Relaxed structures from a DFT study of CH3C adsorbed on Si/Ti-terminated C54-TiSi2(131) (axes a < b < c)

They can include metastable forms and reference structures, such as a clean host or a free molecule. Learned potentials proposed many of the starting structures, and made any amorphous part.

A slab (C2H3Si48Ti24), relaxed in rev-vdW-DF2 with the first 36 atoms held:
77
Lattice="11.2998 0 0 -0.3276 9.7828 0 0 0 25" pbc="T T F"
Ti 2.534 0.134 6.02
Si -0.004 1.211 6
Si 8.731 2.317 6.04
Ti 6.192 3.394 6.02
Si 3.653 4.472 6
Si 1.088 5.578 6.04
Ti 9.849 6.655 6.02
Si 7.311 7.733 6
Si 4.746 8.839 6.04
Si 6.667 0.95 6.575
Si 4.103 2.057 6.615
Ti 1.564 3.134 6.596
Si 10.325 4.211 6.575
Si 7.76 5.317 6.615
Ti 5.221 6.395 6.596
Si 2.682 7.472 6.575
Si 0.117 8.578 6.615
Ti 8.879 9.656 6.596
Si 4.083 0.167 8.302
Si 1.518 1.274 8.342
Ti 10.279 2.351 8.322
Si 7.74 3.428 8.302
Si 5.175 4.535 8.342
Ti 2.636 5.612 8.322
Si 0.098 6.689 8.302
Si 8.832 7.796 8.342
Ti 6.294 8.873 8.322
Si 8.189 1.013 8.918
Ti 5.651 2.09 8.898
Si 3.112 3.168 8.878
Si 0.547 4.274 8.918
Ti 9.308 5.351 8.898
Si 6.769 6.428 8.878
Si 4.204 7.535 8.918
Ti 1.666 8.612 8.898
Si 10.427 9.69 8.878
Si 0.513 2.382 10.616
Si 4.164 5.65 10.625
Si 7.832 8.912 10.615
Si 5.595 0.244 10.658
Ti 3.036 1.321 10.659
Si 9.259 3.519 10.671
Ti 6.699 4.594 10.678
Si 1.611 6.776 10.677
Ti 10.357 7.845 10.676
Si 7.216 2.143 11.172
Ti 2.08 4.301 11.214
Si 10.879 5.411 11.183
Ti 5.735 7.552 11.227
Si 3.233 8.664 11.185
Si 0.943 0.001 11.29
Ti 9.717 1.053 11.251
Si 4.591 3.268 11.265
Si 8.259 6.528 11.29
Si 4.62 1.274 12.804
Ti 10.825 3.549 12.876
Si 8.325 4.566 12.902
Ti 3.154 6.79 12.88
Si 0.697 7.793 12.899
Si 9.326 8.957 12.945
Ti 7.128 0.33 12.988
Si 1.999 2.47 12.993
Si 5.642 5.705 12.99
Si 0.036 1.04 13.496
Si 8.89 2.171 13.543
Ti 6.219 3.166 13.483
Si 3.619 4.309 13.52
Si 1.12 5.363 13.543
Ti 9.865 6.522 13.462
Si 7.277 7.556 13.496
Si 4.744 8.633 13.527
Ti 2.222 9.771 13.453
C 7.39 1.695 14.493
H 6.123 3.176 15.561
C 6.859 2.304 15.749
H 6.242 1.603 16.332
H 7.62 2.76 16.401

A slab (C2H3Si48Ti24), relaxed in rev-vdW-DF2 with the first 36 atoms held:
77
Lattice="11.2998 0 0 -0.3276 9.7828 0 0 0 25" pbc="T T F"
Ti 2.534 0.134 6.02
Si -0.004 1.211 6
Si 8.731 2.317 6.04
Ti 6.192 3.394 6.02
Si 3.653 4.472 6
Si 1.088 5.578 6.04
Ti 9.849 6.655 6.02
Si 7.311 7.733 6
Si 4.746 8.839 6.04
Si 6.667 0.95 6.575
Si 4.103 2.057 6.615
Ti 1.564 3.134 6.596
Si 10.325 4.211 6.575
Si 7.76 5.317 6.615
Ti 5.221 6.395 6.596
Si 2.682 7.472 6.575
Si 0.117 8.578 6.615
Ti 8.879 9.656 6.596
Si 4.083 0.167 8.302
Si 1.518 1.274 8.342
Ti 10.279 2.351 8.322
Si 7.74 3.428 8.302
Si 5.175 4.535 8.342
Ti 2.636 5.612 8.322
Si 0.098 6.689 8.302
Si 8.832 7.796 8.342
Ti 6.294 8.873 8.322
Si 8.189 1.013 8.918
Ti 5.651 2.09 8.898
Si 3.112 3.168 8.878
Si 0.547 4.274 8.918
Ti 9.308 5.351 8.898
Si 6.769 6.428 8.878
Si 4.204 7.535 8.918
Ti 1.666 8.612 8.898
Si 10.427 9.69 8.878
Si 0.501 2.379 10.591
Si 4.169 5.645 10.647
Si 7.841 8.921 10.612
Si 5.596 0.268 10.687
Ti 3.04 1.312 10.674
Si 9.239 3.523 10.674
Ti 6.702 4.586 10.667
Si 1.623 6.778 10.691
Ti 10.378 7.848 10.681
Ti 9.718 1.058 11.243
Si 7.222 2.155 11.181
Si 4.609 3.24 11.241
Ti 2.073 4.297 11.217
Si 10.881 5.399 11.17
Ti 5.751 7.591 11.187
Si 3.244 8.646 11.189
Si 0.942 -0.001 11.318
Si 8.284 6.528 11.253
Ti 7.147 0.294 12.879
Si 1.906 2.345 12.929
Ti 10.774 3.522 12.868
Si 8.328 4.567 12.946
Si 5.854 5.799 12.864
Ti 3.22 6.746 12.939
Si 9.318 8.972 12.95
Si 4.674 1.3 12.954
Si 0.726 7.79 12.957
Ti 9.865 6.527 13.426
Si 8.688 2.183 13.525
Ti 6.158 3.326 13.456
Si 7.294 7.654 13.545
Si 4.78 8.66 13.486
Ti 2.25 9.745 13.466
Si 11.212 1.06 13.579
Si 3.133 4.234 13.583
Si 1.006 5.421 13.574
C 4.758 4.946 14.107
C 5.308 4.764 15.508
H 6.122 3.96 15.555
H 5.82 5.66 15.893
H 4.55 4.425 16.229

A slab (C2H3Si48Ti24), relaxed in rev-vdW-DF2 with the first 36 atoms held:
77
Lattice="11.2998 0 0 -0.3276 9.7828 0 0 0 25" pbc="T T F"
Ti 2.534 0.134 6.02
Si -0.004 1.211 6
Si 8.731 2.317 6.04
Ti 6.192 3.394 6.02
Si 3.653 4.472 6
Si 1.088 5.578 6.04
Ti 9.849 6.655 6.02
Si 7.311 7.733 6
Si 4.746 8.839 6.04
Si 6.667 0.95 6.575
Si 4.103 2.057 6.615
Ti 1.564 3.134 6.596
Si 10.325 4.211 6.575
Si 7.76 5.317 6.615
Ti 5.221 6.395 6.596
Si 2.682 7.472 6.575
Si 0.117 8.578 6.615
Ti 8.879 9.656 6.596
Si 4.083 0.167 8.302
Si 1.518 1.274 8.342
Ti 10.279 2.351 8.322
Si 7.74 3.428 8.302
Si 5.175 4.535 8.342
Ti 2.636 5.612 8.322
Si 0.098 6.689 8.302
Si 8.832 7.796 8.342
Ti 6.294 8.873 8.322
Si 8.189 1.013 8.918
Ti 5.651 2.09 8.898
Si 3.112 3.168 8.878
Si 0.547 4.274 8.918
Ti 9.308 5.351 8.898
Si 6.769 6.428 8.878
Si 4.204 7.535 8.918
Ti 1.666 8.612 8.898
Si 10.427 9.69 8.878
Si 0.501 2.379 10.591
Si 4.169 5.644 10.648
Si 7.84 8.921 10.612
Si 5.597 0.268 10.687
Ti 3.04 1.311 10.674
Si 9.239 3.523 10.674
Ti 6.702 4.586 10.667
Si 1.623 6.778 10.691
Ti 10.378 7.848 10.68
Ti 9.718 1.057 11.243
Si 7.222 2.154 11.181
Si 4.61 3.239 11.24
Ti 2.073 4.297 11.217
Si 10.881 5.399 11.17
Ti 5.751 7.59 11.187
Si 3.244 8.647 11.188
Si 0.941 -0.001 11.317
Si 8.284 6.529 11.254
Ti 7.147 0.293 12.879
Si 1.907 2.345 12.929
Ti 10.775 3.522 12.868
Si 8.328 4.567 12.945
Si 5.853 5.798 12.865
Ti 3.218 6.747 12.939
Si 9.318 8.971 12.949
Si 4.673 1.3 12.956
Si 0.726 7.789 12.955
Ti 9.865 6.526 13.426
Si 8.688 2.182 13.525
Ti 6.159 3.325 13.457
Si 7.294 7.653 13.546
Si 4.78 8.66 13.485
Ti 2.25 9.744 13.465
Si 11.212 1.059 13.578
Si 3.132 4.234 13.584
Si 1.005 5.421 13.576
C 4.758 4.942 14.108
C 5.303 4.76 15.51
H 6.116 3.957 15.562
H 5.813 5.656 15.897
H 4.541 4.421 16.228

A slab (C2H3Si48Ti24), relaxed in rev-vdW-DF2 with the first 36 atoms held:
77
Lattice="11.2998 0 0 -0.3276 9.7828 0 0 0 25" pbc="T T F"
Ti 2.534 0.134 6.02
Si -0.004 1.211 6
Si 8.731 2.317 6.04
Ti 6.192 3.394 6.02
Si 3.653 4.472 6
Si 1.088 5.578 6.04
Ti 9.849 6.655 6.02
Si 7.311 7.733 6
Si 4.746 8.839 6.04
Si 6.667 0.95 6.575
Si 4.103 2.057 6.615
Ti 1.564 3.134 6.596
Si 10.325 4.211 6.575
Si 7.76 5.317 6.615
Ti 5.221 6.395 6.596
Si 2.682 7.472 6.575
Si 0.117 8.578 6.615
Ti 8.879 9.656 6.596
Si 4.083 0.167 8.302
Si 1.518 1.274 8.342
Ti 10.279 2.351 8.322
Si 7.74 3.428 8.302
Si 5.175 4.535 8.342
Ti 2.636 5.612 8.322
Si 0.098 6.689 8.302
Si 8.832 7.796 8.342
Ti 6.294 8.873 8.322
Si 8.189 1.013 8.918
Ti 5.651 2.09 8.898
Si 3.112 3.168 8.878
Si 0.547 4.274 8.918
Ti 9.308 5.351 8.898
Si 6.769 6.428 8.878
Si 4.204 7.535 8.918
Ti 1.666 8.612 8.898
Si 10.427 9.69 8.878
Si 0.517 2.39 10.615
Si 4.17 5.643 10.616
Si 7.821 8.911 10.625
Si 5.596 0.254 10.677
Ti 3.042 1.323 10.677
Si 9.253 3.504 10.658
Ti 6.693 4.582 10.659
Si 1.616 6.78 10.671
Ti 10.356 7.855 10.679
Ti 9.72 1.03 11.225
Si 7.218 2.142 11.184
Si 10.874 5.404 11.172
Ti 5.737 7.561 11.213
Si 3.237 8.672 11.183
Si 0.945 0.006 11.29
Si 4.6 3.262 11.29
Ti 2.074 4.314 11.252
Si 8.248 6.529 11.266
Si 8.278 4.535 12.802
Ti 7.139 0.268 12.879
Si 4.682 1.271 12.898
Si 2.012 2.435 12.946
Ti 3.182 6.809 12.875
Si 0.683 7.827 12.903
Ti 10.786 3.589 12.986
Si 5.655 5.731 12.993
Si 9.298 8.967 12.992
Ti 2.552 -0.001 13.462
Si 11.262 1.034 13.495
Si 8.73 2.109 13.527
Ti 6.208 3.249 13.453
Si 3.693 4.301 13.497
Si 1.248 5.432 13.547
Ti 9.877 6.426 13.485
Si 7.277 7.569 13.52
Si 4.778 8.622 13.542
C 11.048 4.952 14.493
H 9.777 6.424 15.567
C 10.513 5.551 15.75
H 9.896 4.846 16.329
H -0.027 6.002 16.407

A slab (C2H3Si48Ti24), relaxed in rev-vdW-DF2 with the first 36 atoms held:
77
Lattice="11.2998 0 0 -0.3276 9.7828 0 0 0 25" pbc="T T F"
Ti 2.534 0.134 6.02
Si -0.004 1.211 6
Si 8.731 2.317 6.04
Ti 6.192 3.394 6.02
Si 3.653 4.472 6
Si 1.088 5.578 6.04
Ti 9.849 6.655 6.02
Si 7.311 7.733 6
Si 4.746 8.839 6.04
Si 6.667 0.95 6.575
Si 4.103 2.057 6.615
Ti 1.564 3.134 6.596
Si 10.325 4.211 6.575
Si 7.76 5.317 6.615
Ti 5.221 6.395 6.596
Si 2.682 7.472 6.575
Si 0.117 8.578 6.615
Ti 8.879 9.656 6.596
Si 4.083 0.167 8.302
Si 1.518 1.274 8.342
Ti 10.279 2.351 8.322
Si 7.74 3.428 8.302
Si 5.175 4.535 8.342
Ti 2.636 5.612 8.322
Si 0.098 6.689 8.302
Si 8.832 7.796 8.342
Ti 6.294 8.873 8.322
Si 8.189 1.013 8.918
Ti 5.651 2.09 8.898
Si 3.112 3.168 8.878
Si 0.547 4.274 8.918
Ti 9.308 5.351 8.898
Si 6.769 6.428 8.878
Si 4.204 7.535 8.918
Ti 1.666 8.612 8.898
Si 10.427 9.69 8.878
Si 0.512 2.383 10.647
Si 4.183 5.66 10.612
Si 7.816 8.9 10.591
Si 5.581 0.262 10.674
Ti 3.045 1.325 10.667
Si 9.265 3.517 10.691
Ti 6.721 4.587 10.68
Si 1.611 6.79 10.687
Ti 10.355 7.833 10.673
Ti 9.715 1.036 11.218
Si 7.224 2.138 11.17
Ti 2.093 4.33 11.187
Si 10.886 5.386 11.188
Ti 5.733 7.579 11.243
Si 3.237 8.676 11.181
Si 0.625 9.761 11.24
Si 4.626 3.268 11.254
Si 8.256 6.521 11.317
Ti 7.117 0.262 12.868
Si 4.67 1.306 12.946
Si 2.196 2.538 12.864
Ti 10.861 3.486 12.938
Si 5.661 5.71 12.949
Ti 3.162 6.815 12.879
Si 9.222 8.867 12.929
Si 8.368 4.528 12.955
Si 0.689 7.822 12.956
Ti 6.207 3.265 13.426
Ti 2.501 0.065 13.457
Si 3.637 4.392 13.546
Si 1.123 5.399 13.485
Ti 9.892 6.483 13.466
Si 4.703 8.704 13.525
Si 10.775 0.974 13.584
Si 8.648 2.16 13.576
Si 7.227 7.581 13.578
C 1.101 1.683 14.108
C 1.647 1.504 15.51
H 2.458 0.7 15.563
H 2.159 2.4 15.893
H 0.885 1.168 16.23
